Relaxed structures from a DFT study of interstitial O in amorphous InGaZnO4

They can include metastable forms and reference structures, such as a clean host or a free molecule. Learned potentials proposed many of the starting structures, and made any amorphous part.

A periodic cell (Ga24In24O97Zn24), relaxed in r2SCAN:
169
Lattice="12.855 0 0 0 12.855 0 0 0 12.855" pbc="T T T"
O 5.576 7.435 0.246
O 8.334 7.501 0.322
O 0.798 7.709 0.449
O 11.284 8.721 0.362
In 2.789 7.914 0.485
O 2.978 9.985 0.62
Zn 4.758 10.795 0.887
In 7.963 11.635 0.9
O 0.847 4.029 0.989
O 0.201 11.045 1.026
Zn 11.204 10.532 1.142
Ga 5.832 0.775 1.154
Zn 7.984 3.376 1.181
Ga 6.769 8.633 1.169
In 5.162 5.721 1.393
Zn 0.698 0.465 1.471
Ga 10.317 1.085 1.475
In 11.689 4.199 1.47
O 11.041 6.095 1.503
Zn 2.448 3.108 1.618
O 9.895 2.912 1.73
Zn 12.252 7.523 1.759
O 4.36 1.728 1.858
Zn 9.265 6.684 1.931
O 8.118 9.803 1.908
O 6.706 4.572 2.131
O 3.533 6.919 2.122
O 6.158 12.044 2.066
O 2.261 12.242 2.112
O 7.011 1.918 2.155
O 11.839 0.594 2.35
O 5.37 9.449 2.286
O 9.1 12.832 2.35
O 3.801 4.302 2.649
O 7.239 7.418 2.682
In 1.306 10.538 2.783
O 1.573 1.876 2.91
O 10.577 10.565 3.028
In 5.52 3.03 3.166
O 0.251 8.59 3.192
In 3.248 0.68 3.362
O 6.058 6.812 3.374
O 10.008 7.875 3.39
Ga 9.104 9.458 3.381
O 9.03 5.149 3.473
Ga 3.013 5.705 3.476
Zn 7.962 0.889 3.631
O 11.833 3.822 3.593
Zn 4.501 8.268 3.554
O 1.236 6.068 3.676
O 2.695 9.352 3.825
In 6.162 10.832 3.752
Zn 10.927 12.369 3.839
Zn 9.933 3.193 3.88
Ga 7.257 5.424 3.978
Zn 11.723 9.451 4.207
Ga 1.616 7.879 4.325
In 0.053 1.909 4.357
O 12.815 11.208 4.363
O 4.306 12.03 4.434
Ga 0.078 4.945 4.588
O 10.929 1.362 4.705
O 4.375 2.003 4.665
O 8.382 2.431 4.704
O 3.473 6.954 4.79
O 7.971 9.848 4.784
O 6.244 4.176 4.905
In 9.985 6.421 4.894
O 6.989 12.553 4.934
O 5.309 9.43 5.122
Zn 3.602 10.409 5.245
O 1.009 3.576 5.36
O 11.949 6.171 5.481
O 7.897 6.614 5.501
In 5.24 0.46 5.858
O 0.869 0.676 5.894
Zn 4.676 3.591 5.933
O 10.947 8.901 5.862
O 10.002 11.875 5.898
Ga 0.584 11.758 6.003
O 1.257 8.116 6.112
In 6.922 8.467 6.129
Zn 8.129 11.454 6.06
O 2.199 10.995 6.416
Zn 10.416 0.966 6.521
O 9.754 4.954 6.542
In 7.661 2.861 6.554
O 3.407 4.76 6.599
Zn 12.334 7.749 6.692
Ga 10.732 10.461 6.815
In 3.834 6.816 6.922
O 5.659 2.254 7.021
Ga 1.857 3.831 6.998
Ga 8.232 5.749 7.23
O 5.861 7.022 7.246
Ga 1.986 9.392 7.233
O 8.635 1.176 7.399
O 12.391 11.005 7.388
Zn 11.455 5.209 7.546
O 3.817 9.052 7.478
O 7.142 10.313 7.466
O 11.743 1.787 7.676
O 4.622 12.626 7.701
O 0.586 4.868 7.791
Zn 0.777 1.16 7.855
O 2.42 2.296 7.858
O 7.47 4.292 8.1
O 8.352 7.324 8.15
In 5.116 10.663 8.225
O 11.604 7.051 8.257
O 9.807 10.038 8.325
In 4.327 1.848 8.627
O 2.839 6.805 8.748
O 1.21 9.148 8.824
Zn 6.619 7.204 9.045
Ga 8.555 1.103 9.214
Ga 11.406 2.663 9.224
In 10.053 8.033 9.166
Ga 8.249 10.645 9.173
O 1.021 12.566 9.239
O 11.215 4.481 9.379
In 1.137 5.92 9.472
In 12.669 10.544 9.555
Zn 2.761 12.046 9.709
O 6.9 1.667 9.843
In 3.084 8.615 9.835
O 6.498 11.209 9.843
O 4.737 3.479 9.937
O 3.824 10.54 9.885
O 9.795 2.177 9.99
O 8.957 12.281 9.954
O 5.37 8.189 10.143
O 0.048 2.147 10.177
In 6.812 3.809 10.153
O 4.05 0.665 10.345
O 8.3 9.192 10.398
O 11.32 9.096 10.545
O 6.641 5.899 10.583
O 1.909 4.442 10.749
O 11.814 12.046 10.814
Ga 11.193 5.495 10.921
O 9.779 6.672 10.936
In 6.043 0.031 10.984
Ga 0.308 0.45 10.954
O 12.693 6.584 10.956
Zn 6.36 9.559 11.023
Ga 3.574 3.939 11.292
O 0.984 9.685 11.3
Ga 5.071 6.745 11.425
O 3.25 7.307 11.448
Ga 10.13 12.363 11.424
O 1.96 12.36 11.71
Zn 9.756 2.827 11.824
Ga 12.628 8.305 11.83
In 0.613 3.262 11.919
Zn 8.177 6 11.88
In 9.583 8.832 12.047
Ga 3.261 0.774 12.102
O 8.11 3.957 12.066
O 11.337 4.046 12.125
O 4.614 5.058 12.309
O 2.932 2.542 12.422
O 10.093 1.001 12.503
O 0.316 1.293 12.636
Ga 1.55 10.793 12.633
O 9.7 11.01 12.646
O 7.18 0.46 12.655
O 6.482 10.164 12.781
O 4.647 12.645 12.765

A periodic cell (Ga24In24O97Zn24), relaxed in HSE06:
169
Lattice="12.855 0 0 0 12.855 0 0 0 12.855" pbc="T T T"
O 5.606 7.416 0.24
O 8.353 7.498 0.309
O 11.285 8.711 0.346
O 0.8 7.685 0.419
In 2.777 7.915 0.466
O 2.99 9.97 0.593
Zn 4.767 10.78 0.871
In 7.959 11.621 0.902
O 0.819 4.006 0.989
O 0.208 11.011 1.045
Zn 11.2 10.523 1.141
Ga 5.835 0.76 1.166
Zn 7.97 3.377 1.179
Ga 6.775 8.63 1.165
In 5.162 5.72 1.378
Zn 0.678 0.465 1.485
Ga 10.285 1.076 1.465
In 11.675 4.196 1.472
Zn 2.422 3.105 1.633
O 11.054 6.088 1.569
O 9.893 2.908 1.726
Zn 12.276 7.519 1.745
O 4.357 1.707 1.869
Zn 9.276 6.709 1.932
O 8.133 9.789 1.888
O 6.679 4.566 2.123
O 3.54 6.921 2.093
O 6.163 12.033 2.072
O 2.235 12.235 2.137
O 6.989 1.924 2.163
O 11.801 0.548 2.304
O 5.381 9.452 2.284
O 9.066 12.838 2.339
O 3.785 4.309 2.639
O 7.223 7.419 2.674
In 1.281 10.546 2.812
O 1.562 1.866 2.939
O 10.562 10.564 3.028
In 5.493 3.032 3.152
O 0.247 8.592 3.199
In 3.243 0.674 3.354
O 6.082 6.815 3.355
O 9.983 7.883 3.422
Ga 9.087 9.466 3.382
O 9.009 5.142 3.479
Ga 3.013 5.725 3.452
Zn 4.497 8.272 3.538
Zn 7.943 0.892 3.636
O 11.842 3.818 3.591
O 1.242 6.076 3.674
O 2.681 9.35 3.812
In 6.139 10.839 3.755
Zn 10.962 12.367 3.832
Zn 9.94 3.18 3.883
Ga 7.244 5.417 3.981
Zn 11.701 9.442 4.195
Ga 1.611 7.884 4.333
In 0.081 1.929 4.414
O 12.802 11.214 4.38
O 4.293 12.036 4.432
Ga 0.07 4.96 4.572
O 10.972 1.356 4.702
O 4.367 1.997 4.657
O 8.406 2.411 4.739
O 3.47 6.956 4.778
O 7.943 9.853 4.772
O 6.234 4.157 4.88
In 9.971 6.401 4.884
O 6.962 12.554 4.943
O 5.299 9.43 5.108
Zn 3.588 10.408 5.228
O 0.993 3.608 5.384
O 11.939 6.187 5.449
O 7.887 6.612 5.511
In 5.219 0.463 5.85
O 0.878 0.666 5.916
Zn 4.677 3.587 5.926
O 10.959 8.939 5.868
O 9.988 11.88 5.919
Ga 0.576 11.753 6.021
O 1.263 8.114 6.12
In 6.901 8.469 6.113
Zn 8.117 11.449 6.052
O 2.182 10.973 6.401
Zn 10.416 0.972 6.517
O 9.772 4.975 6.539
In 7.644 2.836 6.565
O 3.416 4.767 6.599
Zn 12.319 7.756 6.67
Ga 10.733 10.479 6.831
In 3.834 6.819 6.905
O 5.645 2.246 7.025
Ga 1.862 3.858 7.009
Ga 8.251 5.745 7.229
O 5.845 7.044 7.231
Ga 1.993 9.384 7.242
O 8.641 1.192 7.417
O 12.386 11.021 7.417
O 3.825 9.063 7.477
O 7.121 10.304 7.465
Zn 11.467 5.234 7.561
O 11.751 1.79 7.679
O 4.617 12.628 7.686
O 0.608 4.895 7.821
Zn 0.786 1.16 7.872
O 2.421 2.319 7.863
O 7.471 4.285 8.08
O 11.573 7.078 8.235
O 8.348 7.296 8.174
In 5.124 10.683 8.221
O 9.779 10.031 8.311
In 4.31 1.842 8.626
O 2.853 6.814 8.734
O 1.254 9.186 8.851
Zn 6.605 7.183 9.03
Ga 8.57 1.105 9.225
Ga 11.413 2.662 9.221
In 10.042 8.043 9.16
Ga 8.251 10.651 9.178
O 1.04 12.572 9.262
O 11.214 4.475 9.372
In 1.194 5.909 9.502
In 12.681 10.545 9.573
Zn 2.773 12.03 9.748
In 3.135 8.61 9.81
O 6.508 11.231 9.842
O 6.925 1.673 9.866
O 4.742 3.455 9.948
O 3.853 10.531 9.877
O 9.809 2.18 9.988
O 8.971 12.283 9.952
In 6.809 3.804 10.142
O 5.388 8.179 10.149
O 0.04 2.149 10.193
O 4.066 0.665 10.347
O 8.31 9.208 10.407
O 11.315 9.099 10.53
O 6.633 5.878 10.573
O 1.92 4.429 10.777
O 11.818 12.054 10.812
Ga 11.207 5.502 10.897
O 12.704 6.592 10.92
O 9.794 6.675 10.925
In 6.053 0.044 10.989
Ga 0.316 0.449 10.956
Zn 6.372 9.571 11.011
Ga 3.587 3.92 11.308
O 0.951 9.706 11.319
Ga 5.081 6.745 11.427
O 3.266 7.326 11.439
Ga 10.136 12.361 11.426
O 1.977 12.351 11.725
Zn 9.764 2.838 11.816
Ga 12.623 8.306 11.815
In 0.604 3.258 11.923
Zn 8.186 6.001 11.855
In 9.588 8.833 12.042
Ga 3.269 0.771 12.105
O 8.107 3.954 12.057
O 11.344 4.067 12.122
O 4.607 5.066 12.306
O 2.954 2.534 12.436
O 10.089 1.003 12.494
O 0.358 1.29 12.63
Ga 1.551 10.791 12.65
O 9.7 11.012 12.645
O 7.176 0.437 12.666
O 6.484 10.154 12.779
O 4.657 12.652 12.764

A periodic cell (Ga24In24O97Zn24, charge -1, net moment 1 μB), relaxed in r2SCAN:
169
Lattice="12.855 0 0 0 12.855 0 0 0 12.855" pbc="T T T"
O 5.601 7.434 0.267
O 8.369 7.526 0.258
O 0.741 7.646 0.437
O 11.294 8.825 0.379
In 2.723 7.879 0.504
O 3.064 9.943 0.58
Zn 4.822 10.705 0.922
In 7.933 11.574 0.917
O 0.795 4.024 0.958
O 0.318 10.873 0.982
Ga 5.84 0.737 1.188
Zn 7.963 3.327 1.167
Ga 6.847 8.528 1.248
Zn 11.256 10.739 1.162
Ga 10.225 1.012 1.402
Zn 0.666 0.459 1.458
In 11.663 4.231 1.458
In 5.163 5.772 1.468
O 10.976 6.123 1.469
Zn 2.384 3.157 1.642
O 9.918 2.857 1.723
O 4.372 1.704 1.849
Zn 12.176 7.59 1.757
O 11.686 0.078 1.944
Zn 9.224 6.705 1.943
O 8.17 9.749 1.939
O 6.671 4.495 2.072
O 3.462 6.931 2.132
O 6.093 11.969 2.063
O 2.259 12.255 2.07
O 7.017 1.876 2.232
O 9.014 12.803 2.327
O 5.461 9.345 2.361
O 7.389 7.149 2.592
O 3.717 4.259 2.678
In 1.361 10.52 2.762
O 1.504 1.834 2.877
In 5.49 3.043 3.145
O 10.613 10.523 3.066
O 0.258 8.591 3.182
In 3.247 0.675 3.334
O 10.031 7.837 3.426
Ga 9.148 9.44 3.429
O 9.006 5.077 3.496
Ga 3.088 5.732 3.544
O 11.851 3.846 3.601
O 1.256 6.07 3.65
O 5.488 6.348 3.632
Zn 4.592 8.161 3.632
Zn 7.999 0.884 3.68
Zn 9.918 3.272 3.803
O 2.733 9.345 3.803
In 6.166 10.808 3.787
Zn 11.063 12.3 3.778
Ga 7.181 5.563 3.866
Zn 11.792 9.462 4.249
Ga 1.619 7.883 4.32
O 0.044 11.226 4.364
O 4.287 12.027 4.438
In 0.198 1.976 4.506
O 11.175 1.207 4.552
Ga 0.096 4.995 4.573
O 4.346 2.016 4.657
O 7.978 9.857 4.803
O 8.747 2.218 4.873
O 6.462 4.032 4.913
In 9.945 6.357 4.899
O 3.311 6.998 4.915
O 6.954 12.562 4.942
O 5.318 9.412 5.172
Zn 3.597 10.388 5.234
O 1.101 3.666 5.362
O 11.917 6.149 5.518
O 7.863 6.648 5.474
In 5.198 0.472 5.866
Zn 4.796 3.638 5.901
O 10.913 8.983 5.865
O 9.962 11.931 5.903
O 1.019 0.689 5.959
Ga 0.637 11.781 6.02
O 1.132 8.252 6.058
Zn 8.111 11.492 6.074
In 6.958 8.488 6.184
Zn 10.323 1.074 6.325
In 7.684 2.911 6.505
O 2.24 11.002 6.452
O 3.52 4.751 6.649
O 9.684 4.969 6.577
Zn 12.267 7.797 6.691
Ga 10.72 10.543 6.821
O 5.672 2.25 7.02
Ga 1.928 3.885 7.025
In 3.865 6.824 6.976
Ga 8.139 5.792 7.216
Ga 1.986 9.382 7.227
O 5.891 7.003 7.277
O 8.598 1.2 7.388
O 12.391 11.07 7.381
O 11.72 1.863 7.543
Zn 11.45 5.244 7.519
O 3.812 9.037 7.498
O 7.131 10.346 7.489
O 4.607 12.636 7.724
O 0.633 4.939 7.754
Zn 0.764 1.206 7.887
O 2.417 2.346 7.913
O 7.421 4.318 8.098
O 8.319 7.388 8.119
O 11.545 7.078 8.242
In 5.094 10.666 8.246
O 9.81 10.088 8.338
In 4.345 1.891 8.636
O 2.835 6.83 8.779
O 1.172 9.139 8.798
Ga 11.385 2.673 9.134
Zn 6.614 7.236 9.087
Ga 8.525 1.137 9.188
In 10.022 8.072 9.171
Ga 8.233 10.675 9.176
O 1.012 12.578 9.239
O 11.292 4.494 9.343
In 1.139 5.924 9.483
In 12.671 10.556 9.539
Zn 2.779 12.109 9.682
O 6.881 1.686 9.865
O 9.767 2.249 9.914
In 3.017 8.643 9.889
O 3.779 10.558 9.879
O 6.477 11.209 9.877
O 8.931 12.318 9.936
O 4.726 3.511 9.968
O 0.001 2.127 10.127
In 6.801 3.834 10.151
O 5.354 8.21 10.177
O 4.048 0.703 10.35
O 8.315 9.22 10.4
O 6.628 5.917 10.599
O 11.328 9.121 10.55
O 1.899 4.433 10.751
O 11.8 12.045 10.809
Ga 0.298 0.446 10.946
Ga 11.194 5.517 10.879
O 12.681 6.616 10.929
O 9.766 6.665 10.881
In 6.038 0.048 11.007
Zn 6.373 9.554 11.059
Ga 3.566 3.955 11.338
O 1.055 9.648 11.271
Ga 10.107 12.387 11.396
Ga 5.058 6.756 11.465
O 3.234 7.306 11.468
O 1.968 12.376 11.703
Zn 9.751 2.868 11.761
Ga 12.621 8.337 11.841
In 0.576 3.261 11.882
Zn 8.186 6.01 11.867
Ga 3.27 0.787 12.123
O 8.105 3.964 12.058
O 11.323 4.074 12.097
In 9.604 8.908 12.068
O 10.027 1.049 12.423
O 2.914 2.55 12.447
O 4.586 5.082 12.359
O 0.305 1.306 12.612
Ga 1.652 10.775 12.593
O 9.691 11.06 12.642
O 7.179 0.445 12.692
O 6.528 10.113 12.825
O 4.654 12.637 12.755

A periodic cell (Ga24In24O97Zn24, charge -1, net moment 1 μB), relaxed in HSE06:
169
Lattice="12.855 0 0 0 12.855 0 0 0 12.855" pbc="T T T"
O 5.597 7.435 0.261
O 8.366 7.517 0.254
O 0.764 7.659 0.404
O 11.284 8.762 0.355
In 2.737 7.898 0.468
O 3.03 9.954 0.579
Zn 4.809 10.716 0.9
In 7.935 11.574 0.904
O 0.791 3.999 0.974
O 0.266 10.935 1.029
Zn 7.946 3.342 1.148
Zn 11.224 10.613 1.15
Ga 5.842 0.736 1.184
Ga 6.834 8.542 1.235
Ga 10.228 1.036 1.416
Zn 0.674 0.48 1.479
In 11.661 4.209 1.461
In 5.17 5.785 1.465
O 11.017 6.097 1.539
O 9.896 2.884 1.702
Zn 2.393 3.15 1.659
Zn 12.235 7.546 1.742
O 4.375 1.701 1.862
Zn 9.25 6.722 1.937
O 8.17 9.749 1.907
O 11.725 0.293 2.085
O 6.663 4.509 2.072
O 3.454 6.932 2.095
O 6.112 11.98 2.063
O 2.241 12.252 2.115
O 7.001 1.89 2.203
O 5.446 9.379 2.34
O 9.014 12.81 2.302
O 7.348 7.192 2.604
O 3.73 4.28 2.68
In 1.32 10.539 2.796
O 1.534 1.849 2.927
O 10.589 10.546 3.05
In 5.496 3.051 3.138
O 0.253 8.593 3.186
In 3.255 0.681 3.337
O 10.015 7.869 3.443
Ga 9.117 9.454 3.412
O 8.998 5.11 3.509
Ga 3.04 5.745 3.495
O 11.838 3.82 3.593
O 5.545 6.426 3.585
Zn 4.559 8.195 3.595
Zn 7.984 0.879 3.654
O 1.229 6.071 3.654
Zn 9.891 3.295 3.807
O 2.703 9.355 3.802
In 6.14 10.823 3.777
Zn 11.072 12.324 3.788
Ga 7.188 5.565 3.879
Zn 11.744 9.444 4.22
Ga 1.607 7.89 4.331
O 0.009 11.212 4.388
O 4.286 12.044 4.438
In 0.169 1.956 4.504
O 4.373 2.013 4.647
Ga 0.067 4.979 4.559
O 11.149 1.211 4.65
O 8.659 2.261 4.821
O 7.944 9.857 4.778
O 6.425 4.064 4.9
In 9.941 6.384 4.896
O 3.316 6.992 4.868
O 6.948 12.556 4.939
O 5.298 9.426 5.148
Zn 3.58 10.407 5.217
O 1.036 3.654 5.387
O 11.911 6.156 5.489
O 7.865 6.661 5.493
In 5.211 0.48 5.853
Zn 4.777 3.629 5.897
O 10.928 8.98 5.869
O 0.996 0.668 5.956
Ga 0.615 11.765 6.036
O 9.952 11.905 5.957
O 1.166 8.216 6.087
In 6.915 8.486 6.15
Zn 8.102 11.464 6.058
Zn 10.363 1.027 6.416
O 2.218 10.983 6.439
In 7.667 2.901 6.493
O 3.488 4.757 6.608
O 9.71 4.987 6.558
Zn 12.271 7.782 6.672
Ga 10.727 10.518 6.844
In 3.85 6.818 6.929
O 5.664 2.251 7.023
Ga 1.909 3.889 7.017
Ga 8.179 5.782 7.215
Ga 1.989 9.38 7.243
O 5.859 7.03 7.252
O 8.621 1.243 7.399
O 12.394 11.041 7.414
Zn 11.459 5.252 7.534
O 3.819 9.046 7.506
O 7.112 10.321 7.48
O 11.75 1.831 7.604
O 4.624 12.64 7.696
O 0.641 4.933 7.799
Zn 0.789 1.189 7.888
O 2.427 2.354 7.897
O 7.433 4.31 8.075
O 11.531 7.088 8.227
O 8.316 7.342 8.157
In 5.109 10.691 8.232
O 9.781 10.05 8.326
In 4.331 1.876 8.629
O 2.859 6.811 8.746
O 1.24 9.17 8.847
Zn 6.591 7.199 9.06
Ga 8.55 1.134 9.196
Ga 11.407 2.666 9.168
In 10.017 8.059 9.163
Ga 8.238 10.667 9.177
O 11.255 4.48 9.341
O 1.035 12.578 9.26
In 1.199 5.908 9.508
In 12.687 10.547 9.569
Zn 2.781 12.067 9.738
In 3.123 8.617 9.822
O 6.912 1.683 9.874
O 9.8 2.212 9.941
O 3.829 10.544 9.876
O 6.494 11.229 9.863
O 8.953 12.308 9.928
O 4.739 3.479 9.974
In 6.807 3.821 10.129
O 0.021 2.141 10.162
O 5.376 8.191 10.178
O 4.063 0.691 10.345
O 8.312 9.225 10.406
O 11.314 9.109 10.533
O 6.617 5.889 10.588
O 1.923 4.429 10.784
O 11.807 12.057 10.801
Ga 0.31 0.448 10.948
Ga 11.21 5.511 10.864
O 12.699 6.608 10.9
O 9.787 6.663 10.887
In 6.049 0.054 11
Zn 6.38 9.566 11.042
Ga 3.592 3.939 11.348
O 0.973 9.702 11.308
O 3.249 7.324 11.441
Ga 10.118 12.377 11.401
Ga 5.068 6.747 11.465
O 1.983 12.363 11.721
Zn 9.767 2.86 11.773
Zn 8.19 6.006 11.843
Ga 12.615 8.324 11.816
In 0.593 3.258 11.902
O 8.108 3.954 12.034
In 9.595 8.877 12.049
Ga 3.277 0.783 12.116
O 11.343 4.08 12.097
O 10.051 1.03 12.44
O 4.586 5.089 12.362
O 2.946 2.542 12.453
O 0.357 1.299 12.611
Ga 1.6 10.788 12.633
O 9.698 11.037 12.636
O 7.176 0.426 12.682
O 6.514 10.12 12.813
O 4.663 12.649 12.753

A periodic cell (Ga24In24O97Zn24, charge -1, net moment 1 μB), relaxed in HSE06:
169
Lattice="12.855 0 0 0 12.855 0 0 0 12.855" pbc="T T T"
O 6.461 10.032 0.013
O 5.378 7.443 0.244
O 0.867 7.697 0.316
O 11.303 8.618 0.263
O 8.278 7.383 0.378
In 2.868 7.875 0.468
O 3.037 9.953 0.479
Zn 4.758 10.802 0.817
In 7.947 11.471 0.926
O 0.772 3.98 0.973
O 0.249 10.94 1.015
Ga 5.867 0.742 1.118
Zn 7.887 3.403 1.133
Zn 11.252 10.413 1.056
Ga 6.711 8.411 1.249
In 11.619 4.135 1.4
O 11.124 6.062 1.426
Zn 0.693 0.416 1.492
Ga 10.281 1.028 1.487
In 4.926 5.752 1.505
Zn 12.378 7.449 1.636
O 9.858 2.867 1.682
O 4.401 1.691 1.783
Zn 9.383 6.655 1.89
Zn 2.219 3.346 2.003
O 6.534 4.554 1.966
O 8.042 9.611 1.961
O 6.143 11.984 2.041
O 7 1.916 2.085
O 2.251 12.188 2.132
O 3.448 7.066 2.246
O 5.343 9.509 2.287
O 11.813 0.567 2.393
O 9.084 12.751 2.358
O 3.668 4.356 2.817
O 6.325 7.126 2.769
In 1.339 10.466 2.799
O 10.608 10.455 2.914
O 1.536 1.81 2.969
O 0.334 8.443 3.123
In 5.479 3.056 3.153
In 3.322 0.633 3.272
O 8.853 5.256 3.303
O 9.921 7.786 3.431
Ga 9.137 9.43 3.389
O 11.764 3.857 3.522
Zn 4.617 8.147 3.533
Zn 7.934 0.946 3.554
Ga 7.082 5.713 3.731
Zn 9.807 3.192 3.848
O 2.746 9.325 3.82
In 6.207 10.944 3.82
Zn 10.867 12.269 3.801
O 1.429 5.897 4.051
Zn 11.777 9.326 4.098
Ga 1.775 7.768 4.247
In 12.772 1.869 4.294
O 12.774 11.118 4.284
Ga 3.219 5.289 4.366
O 4.384 1.914 4.533
O 4.35 11.972 4.472
O 10.755 1.48 4.65
O 8.132 2.547 4.603
O 5.864 4.618 4.565
Ga 12.834 4.907 4.619
O 8.103 10.107 4.739
In 9.731 6.305 4.944
O 3.709 7.005 4.937
O 5.466 9.33 4.926
O 6.993 12.687 4.899
Zn 3.621 10.355 5.279
O 7.728 6.88 5.388
O 0.73 3.47 5.469
O 11.682 5.915 5.628
O 10.848 8.894 5.72
In 5.238 0.576 5.815
O 10.178 11.909 5.819
O 0.537 0.618 5.888
O 1.093 8.193 5.928
Ga 0.458 11.687 5.947
O 3.333 4.528 6.045
In 7.227 8.79 6.099
Zn 8.256 12.011 6.184
O 9.065 4.726 6.251
Zn 5.216 4.162 6.362
O 2.076 11.041 6.355
Zn 10.66 0.928 6.499
Zn 12.22 7.726 6.518
In 7.966 2.841 6.619
Ga 10.668 10.39 6.752
Ga 1.908 3.716 6.884
O 5.784 2.379 6.976
In 4.374 7.22 6.997
O 3.704 9.239 7.028
Ga 1.865 9.381 7.105
Ga 7.77 5.649 7.241
O 5.863 5.761 7.313
O 8.748 1.011 7.363
O 7.375 10.795 7.422
O 12.331 10.877 7.364
Zn 11.822 5.244 7.628
O 4.751 12.623 7.645
O 11.806 1.826 7.704
O 6.012 8.531 7.724
Zn 0.817 1.113 7.825
O 2.501 2.224 7.792
O 0.896 4.901 7.857
O 11.564 7.08 8.133
In 5.262 10.566 8.114
O 8.361 7.112 8.173
O 7.743 4.032 8.348
O 9.778 9.899 8.259
In 4.444 1.798 8.568
O 3.084 6.928 8.626
O 1.254 9.113 8.765
In 10.028 7.928 9.119
Ga 8.275 10.623 9.139
Ga 8.597 1.024 9.203
Zn 6.733 7.357 9.193
O 1.01 12.508 9.197
Ga 11.447 2.62 9.269
O 11.237 4.436 9.284
In 1.531 5.918 9.544
In 12.666 10.47 9.493
Zn 2.797 12.026 9.545
O 3.84 10.497 9.653
O 6.945 1.54 9.839
In 3.06 8.645 9.883
O 6.513 11.083 9.892
O 9.006 12.202 9.946
O 9.859 2.055 9.997
O 4.795 3.377 9.967
O 0.085 2.079 10.203
In 6.85 3.748 10.174
O 4.094 0.58 10.264
O 5.308 8.134 10.3
O 8.299 9.096 10.369
O 11.327 9.015 10.473
O 6.622 5.858 10.645
O 1.987 4.359 10.774
Ga 11.29 5.442 10.841
O 12.785 6.537 10.787
O 11.823 11.956 10.807
Ga 0.319 0.36 10.943
In 6.077 12.803 10.946
O 9.841 6.602 10.966
Zn 6.356 9.506 11.075
O 1.001 9.651 11.22
Ga 3.636 3.812 11.333
Ga 5.012 6.651 11.441
O 3.118 7.189 11.37
Ga 10.143 12.271 11.44
O 1.967 12.291 11.65
Ga 12.665 8.231 11.71
Zn 9.785 2.743 11.819
In 0.713 3.135 11.939
Zn 8.188 5.908 11.858
Ga 3.285 0.684 12.009
O 8.142 3.868 12.028
O 11.38 3.987 12.043
In 9.581 8.699 12.007
O 2.886 2.41 12.303
O 4.532 5.019 12.368
O 10.108 0.907 12.519
O 7.205 0.287 12.647
O 0.287 1.186 12.642
Ga 1.556 10.732 12.583
O 9.678 10.895 12.636
O 4.675 12.593 12.704
